Relaxed structures: P42/mnm IrO2(100) on Fm-3m Ni(110)

2 cells of IrO2(100) on 3 of Ni(110), with [010] along [1-1-2]; the film is strained by −4.9% and −5.0% in the plane and +6.3% along its normal. The learned potential PET-MAD placed the film on the substrate, for up to three pairs of terminations. DFT then relaxed up to 6 Å on each side of the interface, with the rest of the substrate held and the rest of the film rigid, and the same atoms of each slab alone.

The interface (12 Ir, 30 Ni and 24 O atoms), relaxed in r2SCAN+rVV10:
66
Lattice="2.4529 3.469 0 -4.9059 3.469 0 0 0 40.32" pbc="T T F"
Ni -1.226 1.734 7.02
Ni 1.226 1.735 7.02
Ni -1.226 5.204 7.02
Ni 0 0 8.247
Ni -2.453 3.469 8.247
Ni 0 3.469 8.247
Ni -1.226 1.734 9.473
Ni 1.227 1.734 9.473
Ni -1.226 5.204 9.473
Ni 0 0 10.7
Ni -2.453 3.469 10.7
Ni 0 3.469 10.7
Ni -1.226 1.734 11.926
Ni 1.226 1.735 11.926
Ni -1.226 5.204 11.926
Ni -4.904 3.468 13.141
Ni -2.451 3.469 13.15
Ni 0.002 3.472 13.142
Ni -1.221 1.742 14.369
Ni 1.233 1.743 14.368
Ni -1.226 5.205 14.378
Ni -4.892 3.485 15.597
Ni -2.449 3.465 15.615
Ni 0.006 3.481 15.599
Ni -1.216 1.743 16.818
Ni -3.658 5.215 16.813
Ni -1.227 5.207 16.85
Ni 0.017 0.044 18.041
Ni -2.484 3.441 18.034
Ni 0.047 3.489 17.994
O 0.065 2.595 19.576
O -2.371 4.346 19.605
Ir -2.968 6.111 20.229
Ir -0.536 4.341 20.319
O 1.279 4.279 21.091
O -1.19 6.027 21.089
O -1.175 3.436 21.971
O -3.632 5.163 21.962
Ir -0.54 1.72 22.688
Ir -3.003 3.461 22.686
O -2.323 1.812 23.535
O -4.772 3.55 23.544
O 0.128 2.676 24.257
O -2.325 4.412 24.255
Ir -0.549 4.32 25.089
Ir -3.003 6.053 25.092
O 1.208 4.203 25.963
O -1.245 5.937 25.963
O -1.244 3.339 26.617
O -3.697 5.074 26.617
Ir -0.546 1.728 27.478
Ir -2.999 3.463 27.478
O -2.317 1.826 28.321
O -4.77 3.56 28.321
O 0.136 2.693 29.02
O -2.317 4.428 29.02
Ir -0.548 4.328 29.873
Ir -3.001 6.063 29.873
O 1.262 4.287 30.649
O -1.191 6.022 30.649
O -1.238 3.356 31.412
O -3.691 5.091 31.412
Ir -0.579 1.687 32.276
Ir -3.032 3.421 32.276
O -2.131 2.095 33.321
O -4.584 3.829 33.321

The strained slab of P42/mnm IrO2(100) alone (12 Ir and 24 O atoms), relaxed in r2SCAN+rVV10:
36
Lattice="2.4529 3.469 0 -4.9059 3.469 0 0 0 28" pbc="T T F"
O 0.259 2.859 7.053
O -2.194 4.595 7.052
Ir -0.563 4.299 7.994
Ir -3.016 6.034 7.994
O 1.264 4.281 8.805
O -1.19 6.014 8.806
O -1.156 3.461 9.668
O -3.607 5.195 9.668
Ir -0.54 1.728 10.389
Ir -2.994 3.461 10.391
O -2.313 1.821 11.246
O -4.768 3.556 11.246
O 0.137 2.689 11.97
O -2.316 4.423 11.972
Ir -0.538 4.335 12.804
Ir -2.991 6.069 12.804
O 1.22 4.22 13.675
O -1.233 5.955 13.675
O -1.231 3.357 14.329
O -3.684 5.091 14.329
Ir -0.533 1.746 15.19
Ir -2.986 3.48 15.19
O -2.304 1.843 16.033
O -4.757 3.578 16.033
O 0.148 2.711 16.732
O -2.305 4.445 16.732
Ir -0.536 4.346 17.585
Ir -2.989 6.08 17.585
O -1.179 0.836 18.361
O -3.631 2.57 18.361
O -1.226 3.374 19.124
O -3.679 5.108 19.124
Ir -0.567 1.704 19.988
Ir -3.02 3.439 19.988
O -2.118 2.112 21.034
O -4.571 3.847 21.034
